Relaxed structures from a DFT study of Mg at the coincidence interface of Ru(0001) with β-Si3N4(0001)

They can include metastable forms and reference structures, such as a clean host or a free molecule. Learned potentials proposed many of the starting structures, and made any amorphous part.

A periodic cell (MgN96Ru149Si72), relaxed in r2SCAN with the first 67 atoms held:
318
Lattice="13.5215 0 0 -6.7608 11.71 0 0 0 24.551" pbc="T T T"
Ru 2.24 0.791 0.638
Ru 4.955 5.45 0.638
Ru -3.128 5.488 0.618
Ru -0.438 5.472 0.638
Ru 6.314 7.772 0.618
Ru -3.189 10.163 0.618
Ru 4.944 0.763 0.735
Ru -0.457 0.888 0.662
Ru -1.814 3.144 0.735
Ru 6.22 3.066 0.662
Ru 9.002 3.11 0.68
Ru 7.588 5.405 0.707
Ru -1.715 7.775 0.707
Ru 0.995 7.759 0.662
Ru 3.627 7.806 0.735
Ru -0.434 10.147 0.68
Ru -5.877 10.243 0.707
Ru 4.95 10.166 0.68
Ru 7.614 0.785 0.839
Ru 10.392 0.82 0.839
Ru 3.578 3.05 0.823
Ru 0.849 3.183 0.823
Ru 2.329 5.48 0.823
Ru -4.508 7.808 0.788
Ru 2.273 10.108 0.839
N 11.282 1.07 21.818
N 2.063 1.39 21.819
N 6.953 1.432 21.818
N 4.525 4.998 21.819
N 0.169 5.326 21.819
N 8.827 5.316 21.804
N -2.257 8.893 21.804
N 2.044 9.211 21.818
N 6.948 9.215 21.804
Si 9.543 3.704 21.879
Si -1.563 5.524 21.944
Si 5.563 6.399 21.944
Si 5.194 9.401 21.879
Si -1.219 10.318 21.879
Si -4.003 11.5 21.944
N 4.497 0.027 22.009
Si 5.221 1.648 21.953
Si -1.186 2.462 21.953
N -2.228 3.9 22.009
Si 2.723 7.603 21.953
N 4.488 7.787 22.009
N 9.013 0.001 23.216
Si 10.805 0.17 23.215
Si 7.971 1.469 23.215
N 8.974 2.833 23.203
N 2.252 3.904 23.213
Si 8.375 6.158 23.232
N -4.508 7.808 23.184
Si -2.761 8.08 23.232
Si 7.904 9.185 23.232
Si 1.502 10.075 23.215
N -0.181 10.261 23.203
N 4.724 10.329 23.203
Si 1.597 2.174 23.281
Si 4.079 4.202 23.281
Si 1.082 5.337 23.281
N -0.166 2.264 23.372
N 4.882 2.631 23.372
N -2.109 6.414 23.38
N 6.606 6.427 23.38
N 2.041 6.818 23.372
N -4.501 10.583 23.38
Ru 10.338 3.918 2.735
Ru 4.984 8.603 2.738
Ru -1.805 10.899 2.736
Ru 0.916 1.541 2.775
Ru 3.594 1.507 2.807
Ru 6.289 1.568 2.788
Ru 11.732 1.574 2.799
Ru -0.492 3.938 2.802
Ru 2.251 3.903 2.822
Ru 4.967 3.924 2.78
Ru 7.652 3.887 2.764
Ru -1.826 6.233 2.841
Ru 0.878 6.243 2.78
Ru 9.01 6.2 2.757
Ru 3.656 6.263 2.809
Ru 6.312 6.268 2.843
Ru -3.116 8.607 2.756
Ru -0.432 8.586 2.762
Ru 2.258 8.565 2.786
Ru 7.623 8.611 2.757
Ru -4.488 10.915 2.841
Ru 6.3 10.944 2.764
Ru 8.993 1.582 2.861
Ru 0.893 10.9 2.862
Ru 3.634 10.937 2.859
Ru 2.248 0.773 4.91
Ru 4.959 0.768 4.932
Ru 7.642 0.776 4.932
Ru 10.365 0.79 4.934
Ru 13.064 0.78 4.926
Ru 0.884 3.111 4.937
Ru 3.614 3.112 4.928
Ru 6.307 3.115 4.927
Ru 9.014 3.137 4.931
Ru 11.705 3.118 4.933
Ru -0.454 5.466 4.908
Ru 2.251 5.474 4.928
Ru 4.96 5.459 4.912
Ru 7.663 5.452 4.906
Ru 10.353 5.452 4.916
Ru -1.802 7.81 4.9
Ru 0.901 7.803 4.925
Ru 3.607 7.811 4.937
Ru 6.3 7.815 4.924
Ru 9.012 7.804 4.9
Ru -3.147 10.143 4.918
Ru -0.473 10.137 4.923
Ru 2.259 10.129 4.93
Ru 4.97 10.132 4.937
Ru 7.649 10.143 4.902
Ru 9.017 6.256 7.041
Ru -3.172 8.578 7.037
Ru 7.671 8.57 7.045
Ru 11.726 1.539 7.109
Ru 0.903 1.563 7.08
Ru 3.607 1.577 7.094
Ru 6.312 1.577 7.091
Ru 9.011 1.559 7.082
Ru -0.437 3.888 7.081
Ru 2.25 3.898 7.054
Ru 4.952 3.895 7.091
Ru 7.672 3.892 7.074
Ru 10.367 3.885 7.067
Ru -1.805 6.248 7.08
Ru 0.906 6.236 7.088
Ru 3.587 6.231 7.095
Ru 6.313 6.234 7.081
Ru -0.455 8.589 7.06
Ru 2.231 8.573 7.09
Ru 4.941 8.589 7.082
Ru -4.517 10.921 7.083
Ru -1.797 10.939 7.068
Ru 0.895 10.926 7.086
Ru 3.604 10.905 7.074
Ru 6.301 10.912 7.065
Ru 10.346 5.471 9.139
Ru -1.831 7.861 9.145
Ru -3.154 10.124 9.145
Ru 7.623 10.088 9.149
Ru 10.359 0.744 9.193
Ru 13.081 0.745 9.21
Ru 2.247 0.794 9.162
Ru 4.961 0.845 9.208
Ru 7.66 0.784 9.21
Ru -1.746 3.077 9.182
Ru 9.028 3.096 9.222
Ru 6.323 3.152 9.249
Ru -0.43 5.446 9.161
Ru 4.937 5.443 9.166
Ru 7.726 5.449 9.151
Ru 0.853 7.787 9.239
Ru 3.537 7.762 9.21
Ru 6.32 7.802 9.15
Ru 9.015 7.797 9.224
Ru -0.449 10.146 9.204
Ru 2.237 10.131 9.209
Ru 4.941 10.16 9.239
Ru 0.881 3.077 9.273
Ru 3.633 3.133 9.262
Ru 2.22 5.474 9.265
Ru -1.843 6.28 11.106
Ru 6.36 6.25 11.113
Ru -4.512 10.871 11.11
Ru 10.502 3.922 11.207
Ru 4.9 8.461 11.214
Ru -1.875 11.027 11.216
Ru 8.998 1.523 11.275
Ru 6.433 1.63 11.283
Ru 2.248 3.891 11.259
Ru 7.704 3.986 11.327
Ru 9.044 6.182 11.302
Ru -3.115 8.629 11.304
Ru -0.556 8.554 11.323
Ru 2.114 8.627 11.276
Ru 7.613 8.569 11.299
Ru 3.505 10.822 11.313
Ru 6.42 10.784 11.349
Ru 0.921 10.964 11.255
Mg 11.732 1.32 11.389
Ru 1.007 1.5 11.35
Ru 3.574 1.648 11.375
Ru -0.354 3.87 11.4
Ru 4.968 3.982 11.357
Ru 3.548 6.144 11.389
Ru 0.814 6.2 11.363
N 2.097 1.401 13.231
N 4.511 5.044 13.223
N 0.151 5.301 13.229
N 8.671 5.292 13.219
N -2.146 8.778 13.223
N 6.999 9.395 13.211
N 6.825 1.391 13.322
Si 5.117 1.559 13.328
Si 9.388 3.728 13.306
Si -1.581 5.614 13.284
Si 5.632 6.4 13.283
Si 2.877 7.576 13.323
N 2.203 9.168 13.304
Si 5.282 9.566 13.308
Si -1.146 10.174 13.308
Si -4.048 11.463 13.281
N 11.303 1.267 13.357
Si -1.206 2.653 13.389
N 11.141 4.008 13.369
N 4.643 7.902 13.358
N -2.25 11.574 13.353
N 2.259 3.92 14.523
N 9.027 0.026 14.56
Si 10.783 0.302 14.644
Si 7.925 1.407 14.629
Si 1.575 2.31 14.632
Si 3.995 4.128 14.618
Si 1.207 5.319 14.62
Si 8.283 6.216 14.633
N -4.509 7.822 14.568
Si -2.754 7.988 14.638
Si 7.992 9.261 14.63
Si 1.616 10.093 14.624
N 4.674 2.504 14.721
N 8.932 2.851 14.71
N -2.041 6.41 14.748
N 6.56 6.395 14.743
N 2.266 6.729 14.715
N -0.146 10.235 14.703
N 4.752 10.396 14.716
N -4.51 10.661 14.743
N -0.164 2.55 14.767
N 4.523 0.012 16.107
N 11.277 1.074 16.148
N 2.03 1.442 16.105
N 6.976 1.435 16.114
Si 5.226 1.634 16.141
Si 9.499 3.726 16.119
N -2.255 3.909 16.119
N 4.514 4.952 16.097
N 8.786 5.344 16.088
N 0.232 5.359 16.097
Si -1.53 5.524 16.145
Si 5.54 6.395 16.143
Si 2.748 7.631 16.14
N 4.504 7.83 16.108
N -2.244 8.859 16.09
N 2.048 9.247 16.11
N 6.986 9.259 16.086
Si 5.227 9.454 16.116
Si -1.195 10.284 16.114
Si -3.998 11.54 16.144
Si -1.202 2.489 16.173
N 9.016 0.01 17.536
Si 7.97 1.435 17.539
Si 1.544 2.298 17.546
N 2.257 3.914 17.522
Si 4.013 4.102 17.537
Si 1.214 5.342 17.538
Si 8.299 6.202 17.527
N -4.505 7.817 17.516
Si -2.747 8.004 17.527
Si 7.975 9.245 17.524
Si 1.546 10.102 17.538
Si 10.774 0.202 17.553
N -0.213 2.473 17.603
N 4.743 2.493 17.58
N 8.996 2.878 17.554
N -2.013 6.392 17.579
N 6.535 6.372 17.578
N 2.243 6.779 17.577
N -0.216 10.269 17.553
N 4.746 10.3 17.559
N -4.516 10.687 17.576
N 4.507 0.008 19.027
N 11.289 1.042 18.994
N 2.022 1.429 18.987
N 6.982 1.457 18.981
Si 5.222 1.626 19.025
Si -1.207 2.482 19.039
Si 9.513 3.722 18.99
N -2.25 3.911 19.033
N 4.522 4.945 18.983
N 8.777 5.333 18.966
N 0.224 5.358 18.982
Si -1.536 5.527 19.022
Si 5.55 6.384 19.022
Si 2.749 7.621 19.026
N 4.508 7.809 19.029
N -2.238 8.849 18.968
N 2.015 9.23 18.98
N 6.986 9.259 18.965
Si 5.223 9.425 18.99
Si -1.211 10.291 18.988
Si -4.009 11.528 19.023
N 9.013 0.003 20.442
Si 10.776 0.181 20.412
Si 7.976 1.44 20.408
Si 1.541 2.29 20.421
N 9.017 2.87 20.419
N 2.254 3.908 20.442
Si 4.012 4.097 20.417
Si 1.209 5.335 20.418
Si 8.298 6.198 20.397
N -4.507 7.81 20.417
Si -2.752 7.996 20.396
Si 7.976 9.237 20.396
Si 1.528 10.096 20.408
N -0.231 10.284 20.42
N 4.733 10.275 20.421
N -0.214 2.467 20.478
N 4.737 2.489 20.47
N -2.029 6.386 20.467
N 6.541 6.377 20.467
N 2.24 6.766 20.469
N -4.512 10.669 20.465

A slab (N96Ru149Si72), relaxed in r2SCAN with the first 67 atoms held:
317
Lattice="13.5215 0 0 -6.7608 11.71 0 0 0 35.77" pbc="T T F"
N 11.282 1.07 15.294
N 2.063 1.39 15.295
N 6.952 1.431 15.294
N 4.525 4.998 15.295
N 0.169 5.326 15.295
N 8.827 5.316 15.28
N -2.257 8.893 15.28
N 2.044 9.211 15.294
N 6.948 9.215 15.28
Si 5.221 1.648 15.429
Si -1.186 2.462 15.429
Si 9.543 3.704 15.356
Si -1.563 5.524 15.421
Si 5.563 6.399 15.421
Si 2.723 7.604 15.429
Si 5.194 9.401 15.356
Si -1.219 10.318 15.356
Si -4.003 11.5 15.421
N 4.496 0.027 15.486
N -2.228 3.9 15.486
N 4.488 7.787 15.486
N 9.013 0.001 16.692
Si 10.805 0.17 16.692
Si 7.971 1.469 16.692
N 8.974 2.833 16.679
N 2.252 3.904 16.69
Si 8.375 6.158 16.708
N -4.508 7.808 16.66
Si -2.761 8.08 16.708
Si 7.904 9.185 16.708
Si 1.502 10.075 16.692
N -0.181 10.261 16.679
N 4.724 10.329 16.679
Si 1.597 2.174 16.758
N -0.166 2.264 16.848
N 4.882 2.631 16.848
Si 4.079 4.202 16.758
Si 1.082 5.337 16.758
N 2.041 6.818 16.848
N -2.109 6.414 16.856
N 6.606 6.427 16.856
N -4.501 10.583 16.856
Ru -3.128 5.487 18.645
Ru 6.314 7.772 18.645
Ru -3.189 10.163 18.645
Ru 2.24 0.79 18.666
Ru -0.457 0.888 18.689
Ru 6.22 3.066 18.689
Ru 9.002 3.11 18.708
Ru 7.588 5.405 18.734
Ru -0.438 5.472 18.666
Ru 4.955 5.45 18.666
Ru -1.715 7.775 18.734
Ru 0.995 7.76 18.689
Ru -0.434 10.147 18.708
Ru -5.877 10.243 18.734
Ru 4.95 10.166 18.708
Ru 4.944 0.763 18.763
Ru -1.814 3.144 18.763
Ru -4.508 7.808 18.815
Ru 3.627 7.806 18.763
Ru 7.614 0.785 18.866
Ru 10.392 0.82 18.866
Ru 3.578 3.05 18.85
Ru 0.849 3.183 18.85
Ru 2.329 5.48 18.85
Ru 2.272 10.108 18.866
N 4.504 0.002 6.5
N -2.253 3.906 6.5
N 4.506 7.806 6.5
N 11.256 1.064 6.7
N 2.05 1.436 6.706
N 6.971 1.412 6.7
N 4.491 4.963 6.706
N 0.215 5.314 6.706
N 8.809 5.338 6.694
N -2.268 8.867 6.694
N 2.051 9.238 6.699
N 6.976 9.219 6.694
Si 2.808 0.046 6.945
Si 5.389 1.449 6.945
Si 12.079 2.415 6.945
Si 9.57 3.948 6.933
Si -1.368 5.352 6.945
Si 5.316 6.316 6.945
Si 2.81 7.849 6.945
Si 5.392 9.256 6.933
Si -1.444 10.219 6.933
Si 10.762 0.187 8.049
Si 7.977 1.423 8.049
Si 8.298 6.201 8.045
Si -2.76 7.992 8.045
Si 7.979 9.23 8.045
Si 1.539 10.103 8.049
N 9.013 0.001 8.077
Si 1.538 2.298 8.057
N 9.059 2.851 8.14
N 2.252 3.905 8.086
Si 4 4.089 8.057
Si 1.218 5.326 8.057
N -4.509 7.808 8.071
N 4.697 10.246 8.14
N -0.239 10.326 8.14
N 4.696 2.44 8.154
N -0.238 2.521 8.154
N -2.063 6.343 8.151
N 6.521 6.423 8.151
N 2.299 6.753 8.154
N -4.463 10.658 8.151
N 4.505 0.001 9.552
N 11.294 1.003 9.569
N 1.978 1.429 9.576
N 7.005 1.475 9.569
Si 5.247 1.623 9.623
Si -1.221 2.451 9.623
Si 9.49 3.737 9.606
N -2.255 3.905 9.553
N 4.533 4.905 9.576
N 8.739 5.332 9.562
N 0.245 5.38 9.576
Si -1.512 5.526 9.621
Si 5.539 6.354 9.621
Si 2.73 7.639 9.623
N 4.506 7.807 9.552
N -2.228 8.808 9.562
N 1.98 9.235 9.569
N 7.006 9.283 9.562
Si 5.249 9.43 9.606
Si -1.222 10.257 9.606
Si -4.031 11.543 9.621
N 9.013 0.001 11.019
Si 10.769 0.186 11.005
Si 7.975 1.429 11.005
Si 1.534 2.293 11.014
N -0.229 2.47 11.049
N 4.735 2.473 11.049
N 9.012 2.867 11.027
N 2.252 3.905 11.025
Si 4.007 4.088 11.014
Si 1.216 5.332 11.014
Si 8.294 6.198 10.998
N -2.024 6.376 11.046
N 6.531 6.373 11.046
N 2.251 6.77 11.049
N -4.509 7.808 11.005
Si -2.755 7.99 10.998
Si 7.978 9.236 10.998
Si 1.534 10.098 11.005
N -0.229 10.277 11.027
N 4.735 10.279 11.027
N -4.51 10.675 11.046
N 11.289 1.031 12.45
N 6.983 1.457 12.45
N 8.77 5.327 12.44
N -2.239 8.838 12.44
N 2.006 9.225 12.45
N 6.986 9.259 12.44
N 4.503 0.003 12.497
N 2.008 1.421 12.458
Si 5.223 1.619 12.501
Si -1.212 2.475 12.501
Si 9.512 3.72 12.467
N -2.252 3.906 12.497
N 4.525 4.935 12.458
N 0.224 5.357 12.458
Si -1.535 5.52 12.496
Si 5.545 6.377 12.496
Si 2.747 7.62 12.501
N 4.506 7.804 12.497
Si 5.223 9.419 12.467
Si -1.218 10.284 12.467
Si -4.014 11.526 12.496
N 9.013 0.001 13.916
Si 10.776 0.182 13.882
Si 7.975 1.437 13.882
Si 1.537 2.287 13.895
N -0.219 2.464 13.943
N 4.735 2.484 13.943
N 9.019 2.867 13.894
N 2.252 3.905 13.922
Si 4.011 4.094 13.895
Si 1.209 5.332 13.895
Si 8.296 6.196 13.872
N -2.031 6.381 13.939
N 6.539 6.376 13.939
N 2.241 6.765 13.943
N -4.508 7.808 13.895
Si -2.754 7.993 13.873
Si 7.975 9.235 13.873
Si 1.528 10.094 13.882
N -0.233 10.283 13.893
N 4.732 10.273 13.894
N -4.511 10.667 13.939
Ru 0.914 1.538 20.806
Ru 3.591 1.503 20.829
Ru 6.286 1.568 20.817
Ru 11.734 1.575 20.815
Ru -0.495 3.942 20.828
Ru 4.969 3.926 20.807
Ru 7.648 3.887 20.793
Ru 10.339 3.92 20.769
Ru 0.874 6.241 20.805
Ru 9.007 6.202 20.79
Ru 3.662 6.26 20.828
Ru -3.119 8.602 20.793
Ru -0.434 8.584 20.794
Ru 2.261 8.561 20.819
Ru 4.985 8.599 20.768
Ru 7.627 8.609 20.79
Ru -1.806 10.896 20.767
Ru 6.303 10.944 20.794
Ru 8.99 1.58 20.887
Ru 2.253 3.901 20.854
Ru -1.83 6.234 20.87
Ru 6.312 6.27 20.885
Ru -4.49 10.911 20.869
Ru 0.893 10.897 20.887
Ru 3.634 10.935 20.888
Ru 2.248 0.772 22.943
Ru 0.883 3.118 22.947
Ru 3.618 3.109 22.948
Ru -0.456 5.472 22.942
Ru 2.255 5.483 22.947
Ru 4.963 5.464 22.946
Ru 7.665 5.46 22.941
Ru 10.348 5.46 22.946
Ru -1.803 7.811 22.94
Ru 6.311 7.824 22.948
Ru -3.145 10.139 22.947
Ru 7.656 10.149 22.94
Ru 4.963 0.764 22.964
Ru 7.645 0.776 22.958
Ru 10.369 0.795 22.957
Ru 13.065 0.783 22.953
Ru 6.306 3.117 22.968
Ru 9.012 3.143 22.953
Ru 11.701 3.128 22.962
Ru 0.907 7.809 22.954
Ru 3.615 7.817 22.978
Ru 9.013 7.806 22.972
Ru -0.471 10.137 22.955
Ru 2.265 10.139 22.958
Ru 4.975 10.14 22.955
Ru 0.905 1.56 25.106
Ru 3.602 1.559 25.106
Ru 6.306 1.563 25.119
Ru 9.012 1.56 25.111
Ru 11.72 1.558 25.111
Ru -0.45 3.906 25.104
Ru 2.252 3.9 25.088
Ru 4.952 3.909 25.109
Ru 7.662 3.911 25.104
Ru 10.361 3.905 25.112
Ru -1.808 6.243 25.113
Ru 0.899 6.24 25.11
Ru 3.611 6.236 25.109
Ru 6.31 6.246 25.122
Ru 9.005 6.237 25.102
Ru -3.155 8.583 25.107
Ru -0.453 8.584 25.104
Ru 2.252 8.579 25.119
Ru 4.968 8.584 25.111
Ru 7.655 8.584 25.099
Ru -4.507 10.921 25.112
Ru -1.805 10.921 25.11
Ru 0.899 10.923 25.113
Ru 3.605 10.927 25.112
Ru 6.312 10.926 25.11
Ru -0.449 0.785 27.236
Ru 2.258 0.773 27.234
Ru 4.956 0.774 27.247
Ru 7.661 0.775 27.238
Ru 10.359 0.773 27.239
Ru -1.798 3.116 27.24
Ru 0.893 3.115 27.23
Ru 3.599 3.116 27.239
Ru 6.307 3.129 27.244
Ru 9.016 3.119 27.239
Ru -0.452 5.467 27.235
Ru 2.248 5.455 27.238
Ru 4.996 5.481 27.241
Ru 7.625 5.482 27.245
Ru 10.368 5.457 27.241
Ru -1.805 7.803 27.239
Ru 0.897 7.801 27.247
Ru 3.613 7.798 27.248
Ru 6.311 7.765 27.245
Ru 9.006 7.799 27.249
Ru -3.155 10.143 27.241
Ru -0.452 10.142 27.25
Ru 2.251 10.145 27.24
Ru 7.66 10.149 27.239
Ru 4.959 10.152 27.24
Ru 6.31 1.549 29.292
Ru 0.903 1.557 29.283
Ru 3.627 1.593 29.285
Ru 8.99 1.594 29.285
Ru 11.715 1.552 29.283
Ru -0.452 3.905 29.284
Ru 2.231 3.884 29.272
Ru 4.92 3.876 29.268
Ru 7.693 3.877 29.268
Ru 10.384 3.886 29.279
Ru -1.85 6.24 29.29
Ru 0.95 6.239 29.286
Ru 3.567 6.222 29.268
Ru 9.051 6.224 29.27
Ru -3.148 8.59 29.295
Ru -0.454 8.582 29.289
Ru 2.242 8.59 29.293
Ru 4.957 8.621 29.268
Ru 7.662 8.621 29.27
Ru -4.532 10.888 29.289
Ru -1.804 10.922 29.289
Ru 0.898 10.924 29.289
Ru 3.627 10.887 29.285
Ru 6.31 10.947 29.278

A slab (MgN96Ru150Si72), relaxed in r2SCAN with the first 67 atoms held:
319
Lattice="13.5215 0 0 -6.7608 11.71 0 0 0 35.77" pbc="T T F"
N 11.282 1.07 15.294
N 2.063 1.39 15.295
N 6.953 1.432 15.294
N 4.525 4.998 15.295
N 0.169 5.326 15.295
N 8.827 5.316 15.28
N -2.257 8.893 15.28
N 2.044 9.211 15.294
N 6.948 9.215 15.28
Si 5.221 1.648 15.429
Si -1.186 2.462 15.429
Si 9.543 3.704 15.356
Si -1.563 5.524 15.421
Si 5.563 6.399 15.421
Si 2.723 7.604 15.429
Si 5.194 9.401 15.356
Si -1.219 10.318 15.356
Si -4.003 11.5 15.421
N 4.496 0.027 15.486
N -2.228 3.9 15.486
N 4.488 7.787 15.486
N 9.013 0.001 16.692
Si 10.805 0.17 16.692
Si 7.971 1.469 16.692
N 8.974 2.833 16.679
N 2.252 3.904 16.69
Si 8.375 6.158 16.708
N -4.508 7.808 16.66
Si -2.761 8.08 16.708
Si 7.904 9.185 16.708
Si 1.502 10.075 16.692
N -0.181 10.261 16.679
N 4.724 10.329 16.679
Si 1.597 2.174 16.758
N -0.166 2.264 16.848
N 4.882 2.631 16.848
Si 4.079 4.202 16.758
Si 1.082 5.337 16.758
N 2.041 6.818 16.848
N -2.109 6.414 16.856
N 6.606 6.427 16.856
N -4.501 10.583 16.856
Ru -3.128 5.488 18.645
Ru 6.313 7.772 18.645
Ru -3.189 10.163 18.645
Ru 2.24 0.791 18.666
Ru -0.457 0.888 18.69
Ru 6.22 3.066 18.69
Ru 9.002 3.11 18.708
Ru 4.955 5.45 18.666
Ru 7.588 5.405 18.734
Ru -0.438 5.472 18.666
Ru -1.716 7.775 18.734
Ru 0.995 7.76 18.69
Ru -0.434 10.147 18.708
Ru -5.877 10.243 18.734
Ru 4.95 10.166 18.708
Ru 4.944 0.763 18.763
Ru 3.578 3.05 18.85
Ru -1.814 3.144 18.763
Ru 0.849 3.183 18.85
Ru 2.329 5.48 18.85
Ru -4.508 7.808 18.815
Ru 3.627 7.806 18.763
Ru 7.614 0.785 18.866
Ru 10.392 0.82 18.866
Ru 2.272 10.108 18.866
N 4.486 0.045 6.512
N 11.223 3.953 6.499
N 4.53 7.779 6.507
Si 5.255 9.512 6.504
Mg 6.654 11.673 6.567
N 1.706 1.179 6.749
N 6.979 1.449 6.682
N 4.56 4.912 6.7
N 0.192 5.275 6.698
N 8.758 5.375 6.668
N -2.29 8.914 6.693
N 2.041 9.204 6.704
N 6.977 9.612 6.745
N 11.548 1.022 6.754
Si 5.404 1.479 6.949
Si 9.519 3.997 6.926
Si -1.386 5.401 6.934
Si 2.863 7.844 6.937
Si -1.436 10.246 6.943
Si 12.05 2.542 7.045
Si 5.295 6.321 6.957
Si -3.937 11.706 7.009
N 9.034 0.03 8.021
Si 7.983 1.435 8.037
N 2.256 3.869 8.021
Si 1.223 5.322 8.041
Si 8.27 6.222 8.044
N 8.992 7.825 8.04
Si -2.781 8.024 8.045
Si 1.567 10.102 8.031
Si 10.786 0.165 8.073
Si 1.512 2.288 8.089
N 9.086 2.857 8.114
Si 4.015 4.093 8.05
N -2.071 6.376 8.144
N 6.517 6.461 8.15
N 2.303 6.735 8.137
Si 7.954 9.245 8.068
N 4.705 10.276 8.128
N -0.226 10.354 8.133
N 4.648 2.41 8.152
N -0.233 2.59 8.211
N -4.403 10.625 8.219
N -2.254 3.922 9.539
N 8.734 5.339 9.546
N 4.487 7.81 9.545
Si 5.231 9.438 9.543
N 4.521 0.001 9.566
N 11.293 1.03 9.572
N 1.982 1.418 9.575
N 7.01 1.492 9.55
Si 5.251 1.621 9.631
Si 9.491 3.75 9.604
N 4.535 4.905 9.565
N 0.252 5.381 9.559
Si -1.502 5.547 9.615
Si 5.529 6.378 9.618
Si 2.725 7.637 9.611
N -2.226 8.816 9.559
N 1.977 9.242 9.557
N 6.997 9.275 9.564
Si -1.207 10.256 9.61
Si -1.228 2.474 9.673
Si -4.003 11.53 9.669
N 9.016 0.006 10.994
Si 10.776 0.178 11.007
Si 7.98 1.433 11.001
Si 1.542 2.299 11.027
N 4.736 2.474 11.044
N 9.014 2.874 11.013
N 2.255 3.907 10.998
Si 4.012 4.094 11.011
Si 1.217 5.34 11.01
Si 8.288 6.2 10.996
N -2.018 6.382 11.038
N 6.527 6.375 11.038
N 2.243 6.776 11.04
N -4.508 7.808 10.987
Si -2.755 7.995 11
Si 7.966 9.229 11.003
Si 1.541 10.099 11.002
N -0.223 10.277 11.025
N 4.741 10.279 11.006
N -0.221 2.474 11.069
N -4.512 10.669 11.068
N 11.29 1.03 12.448
N 6.986 1.46 12.44
N 8.77 5.329 12.431
N 0.225 5.356 12.45
N -2.238 8.84 12.436
N 2.009 9.228 12.444
N 6.983 9.254 12.44
N 4.504 0.004 12.491
N 2.015 1.424 12.459
Si 5.225 1.621 12.504
Si -1.214 2.473 12.518
Si 9.511 3.723 12.466
N -2.251 3.906 12.483
N 4.524 4.937 12.452
Si -1.532 5.522 12.496
Si 5.545 6.381 12.496
Si 2.747 7.621 12.497
N 4.504 7.804 12.486
Si 5.22 9.422 12.453
Si -1.215 10.284 12.47
Si -4.012 11.525 12.515
N 9.013 0.001 13.903
Si 10.777 0.179 13.887
Si 7.975 1.436 13.884
Si 1.541 2.29 13.903
N -0.216 2.465 13.944
N 4.737 2.486 13.937
N 9.019 2.869 13.886
N 2.253 3.907 13.908
Si 4.012 4.098 13.897
Si 1.208 5.335 13.897
Si 8.296 6.195 13.875
N -2.03 6.381 13.932
N 6.539 6.375 13.933
N 2.24 6.767 13.935
N -4.508 7.807 13.884
Si -2.753 7.994 13.876
Si 7.971 9.232 13.877
Si 1.531 10.093 13.885
N -0.231 10.283 13.889
N 4.732 10.271 13.885
N -4.513 10.665 13.942
Ru 0.914 1.538 20.808
Ru 3.591 1.502 20.829
Ru 6.286 1.565 20.815
Ru 11.733 1.575 20.816
Ru -0.495 3.942 20.829
Ru 4.968 3.925 20.808
Ru 7.648 3.887 20.794
Ru 10.34 3.92 20.768
Ru 0.873 6.242 20.807
Ru 9.008 6.202 20.79
Ru 3.661 6.261 20.829
Ru -3.117 8.603 20.791
Ru -0.434 8.584 20.794
Ru 2.259 8.563 20.817
Ru 4.985 8.599 20.769
Ru 7.627 8.61 20.79
Ru -1.807 10.896 20.767
Ru 6.304 10.945 20.793
Ru 8.991 1.58 20.888
Ru 2.252 3.901 20.853
Ru -1.828 6.235 20.872
Ru 6.312 6.27 20.872
Ru -4.49 10.912 20.871
Ru 0.894 10.898 20.887
Ru 3.634 10.936 20.889
Ru 2.248 0.774 22.945
Ru 0.883 3.118 22.949
Ru 3.617 3.111 22.948
Ru -0.456 5.471 22.944
Ru 2.256 5.482 22.948
Ru 4.964 5.465 22.944
Ru 7.664 5.461 22.939
Ru 10.348 5.46 22.947
Ru -1.802 7.811 22.941
Ru 6.311 7.824 22.947
Ru -3.144 10.14 22.947
Ru 7.656 10.149 22.94
Ru 4.962 0.764 22.965
Ru 7.645 0.776 22.958
Ru 10.369 0.796 22.958
Ru 13.065 0.784 22.954
Ru 6.306 3.118 22.953
Ru 9.012 3.144 22.954
Ru 11.701 3.128 22.964
Ru 0.906 7.809 22.953
Ru 3.616 7.819 22.965
Ru 9.013 7.807 22.959
Ru -0.471 10.138 22.955
Ru 2.265 10.14 22.958
Ru 4.976 10.14 22.955
Ru 0.903 1.561 25.111
Ru 3.601 1.559 25.109
Ru 6.306 1.562 25.114
Ru 9.011 1.56 25.114
Ru 11.722 1.56 25.115
Ru -0.451 3.903 25.109
Ru 2.252 3.901 25.088
Ru 4.954 3.903 25.111
Ru 7.659 3.904 25.107
Ru 10.362 3.905 25.112
Ru -1.807 6.244 25.115
Ru 0.899 6.24 25.111
Ru 3.606 6.24 25.11
Ru 6.31 6.246 25.114
Ru 9.01 6.242 25.103
Ru -3.155 8.584 25.102
Ru -0.453 8.583 25.107
Ru 2.251 8.579 25.114
Ru 4.961 8.587 25.113
Ru 7.661 8.587 25.102
Ru -4.507 10.924 25.116
Ru -1.806 10.922 25.113
Ru 0.901 10.925 25.115
Ru 3.605 10.928 25.115
Ru 6.311 10.928 25.109
Ru -0.449 0.777 27.248
Ru 2.252 0.778 27.237
Ru 4.955 0.776 27.25
Ru 7.661 0.777 27.24
Ru 10.365 0.777 27.241
Ru 0.9 3.12 27.241
Ru 3.604 3.118 27.241
Ru 6.307 3.121 27.248
Ru 9.011 3.121 27.241
Ru -0.453 5.46 27.237
Ru 2.253 5.461 27.24
Ru 4.956 5.461 27.236
Ru 7.662 5.463 27.239
Ru 10.363 5.463 27.242
Ru -1.807 7.804 27.24
Ru 0.898 7.801 27.249
Ru 6.311 7.804 27.242
Ru -3.157 10.142 27.242
Ru -0.452 10.143 27.241
Ru 2.252 10.145 27.242
Ru 4.958 10.146 27.241
Ru 7.661 10.143 27.24
Ru 11.717 3.121 27.251
Ru 3.606 7.803 27.251
Ru 9.013 7.803 27.253
Ru 0.899 1.561 29.289
Ru 3.605 1.556 29.288
Ru 6.309 1.559 29.288
Ru 9.012 1.557 29.288
Ru 11.718 1.556 29.288
Ru -0.453 3.899 29.288
Ru 2.253 3.899 29.281
Ru 4.953 3.897 29.288
Ru 7.662 3.9 29.287
Ru 10.363 3.901 29.287
Ru -1.803 6.241 29.293
Ru 0.903 6.24 29.288
Ru 3.604 6.242 29.288
Ru 6.307 6.241 29.293
Ru 9.012 6.241 29.29
Ru -3.156 8.583 29.29
Ru -0.454 8.584 29.288
Ru 2.25 8.581 29.288
Ru 4.96 8.584 29.288
Ru 7.66 8.583 29.29
Ru -4.509 10.927 29.294
Ru -1.806 10.923 29.288
Ru 0.901 10.926 29.288
Ru 3.603 10.927 29.289
Ru 6.31 10.923 29.287
